Relaxed structures: Pm-3m LiTl(110) on P42/mnm CrO2(110)

3 cells of LiTl(110) on 3 of CrO2(110), with [1-11] along [1-10]; the film is strained by +4.9% and +4.1% in the plane and −2.4% along its normal. The learned potential PET-MAD placed the film on the substrate, for up to three pairs of terminations. DFT then relaxed up to 6 Å on each side of the interface, with the rest of the substrate held and the rest of the film rigid, and the same atoms of each slab alone.

The interface (24 Cr, 15 Li, 48 O and 15 Tl atoms), relaxed in r2SCAN+rVV10:
102
Lattice="0 6.2314 0 -8.7424 0 0 0 0 36" pbc="T T F"
O -5.828 0 6.546
O -2.914 0 6.546
O 0 0 6.546
Cr -7.285 0 7.776
Cr -4.371 0 7.776
Cr -1.457 0 7.776
O -7.285 1.886 7.776
O -4.371 1.886 7.776
O -1.457 1.886 7.776
Cr -5.828 3.116 7.776
Cr -2.914 3.116 7.776
Cr 0 3.116 7.776
O -7.285 4.346 7.776
O -4.371 4.346 7.776
O -1.457 4.346 7.776
O -5.828 0 9.006
O -2.914 0 9.006
O 0 0 9.006
O -5.828 3.116 9.662
O -2.914 3.116 9.662
O 0 3.116 9.662
Cr -5.828 0 10.892
Cr -2.914 0 10.892
Cr 0 0 10.892
O -7.285 1.23 10.892
O -4.371 1.23 10.892
O -1.457 1.23 10.892
Cr -7.285 3.116 10.892
Cr -4.371 3.116 10.892
Cr -1.457 3.116 10.892
O -7.285 5.002 10.892
O -4.371 5.002 10.892
O -1.457 5.002 10.892
O -5.828 3.116 12.122
O -2.914 3.116 12.122
O 0 3.116 12.122
O -5.828 0 12.777
O -2.914 0 12.777
O 0 0 12.777
Cr -4.371 0.001 13.968
Cr -1.458 0.013 13.965
O -7.286 1.883 14.02
O -4.365 1.886 14.022
O -1.459 1.892 14.017
Cr -5.826 3.108 14.014
Cr -2.914 3.124 14.013
Cr 0.001 3.116 14.007
O -7.282 4.341 14.026
O -4.375 4.346 14.027
O -1.454 4.349 14.02
Cr -7.283 6.22 13.966
O -8.742 0.003 15.231
O -5.836 0.01 15.232
O -2.904 6.228 15.233
O 0 3.111 15.936
O -5.821 3.095 15.954
O -2.916 3.126 15.951
Cr -8.741 0 16.986
Cr -2.931 0.002 16.997
Cr -5.807 6.221 17.001
Cr -7.281 3.104 17.119
Cr -1.457 3.123 17.12
Cr -4.367 3.112 17.176
O -4.357 1.201 17.305
O -1.453 1.216 17.331
O -7.29 5.011 17.314
O -4.378 5.024 17.285
O -7.293 1.178 17.436
O -1.445 5.05 17.43
O -8.74 3.116 18.625
O -5.864 3.108 18.596
O -2.872 3.125 18.601
Li -7.151 1.86 19.225
Li -1.574 4.366 19.215
Li -4.369 3.19 19.701
Tl -1.491 1.5 19.791
Tl -7.262 4.736 19.784
Tl -4.433 0.07 20.097
Li -8.698 0.09 22.245
Tl -0.005 3.196 22.309
Tl -5.889 1.499 22.382
Li -2.902 1.995 22.443
Tl -2.788 4.987 22.356
Li -5.796 4.458 22.459
Li -4.325 0.145 24.736
Tl -1.411 1.184 24.736
Li -7.239 2.223 24.736
Tl -4.325 3.261 24.736
Li -1.411 4.3 24.736
Tl -7.239 5.338 24.736
Li -8.699 0.146 26.987
Li -2.87 2.223 26.987
Li -5.785 4.3 26.987
Tl -5.789 1.181 27.153
Tl -8.703 3.259 27.153
Tl -2.875 5.336 27.153
Tl -1.42 1.174 29.359
Tl -4.334 3.251 29.359
Tl -7.248 5.328 29.359
Li -4.337 0.139 29.468
Li -7.251 2.216 29.468
Li -1.423 4.293 29.468

The strained slab of Pm-3m LiTl(110) alone (15 Li and 15 Tl atoms), relaxed in r2SCAN+rVV10:
30
Lattice="0 6.2314 0 -8.7424 0 0 0 0 23.04" pbc="T T F"
Li -3.502 0.144 6.839
Li -6.408 2.226 6.839
Li -0.584 4.306 6.849
Tl -0.588 1.189 6.913
Tl -3.494 3.256 6.916
Tl -6.414 5.344 6.915
Tl -4.952 1.187 9.164
Tl -7.861 3.26 9.161
Tl -2.044 5.347 9.163
Li -7.87 0.15 9.278
Li -2.03 2.237 9.284
Li -4.954 4.302 9.277
Li -3.491 0.154 11.519
Tl -0.577 1.193 11.519
Li -6.405 2.232 11.519
Tl -3.491 3.27 11.519
Li -0.577 4.309 11.519
Tl -6.405 5.347 11.519
Li -7.865 0.154 13.77
Li -2.037 2.232 13.77
Li -4.951 4.309 13.77
Tl -4.955 1.19 13.936
Tl -7.87 3.267 13.936
Tl -2.041 5.345 13.936
Tl -0.586 1.183 16.142
Tl -3.5 3.26 16.142
Tl -6.414 5.337 16.142
Li -3.503 0.148 16.25
Li -6.417 2.225 16.25
Li -0.589 4.302 16.25
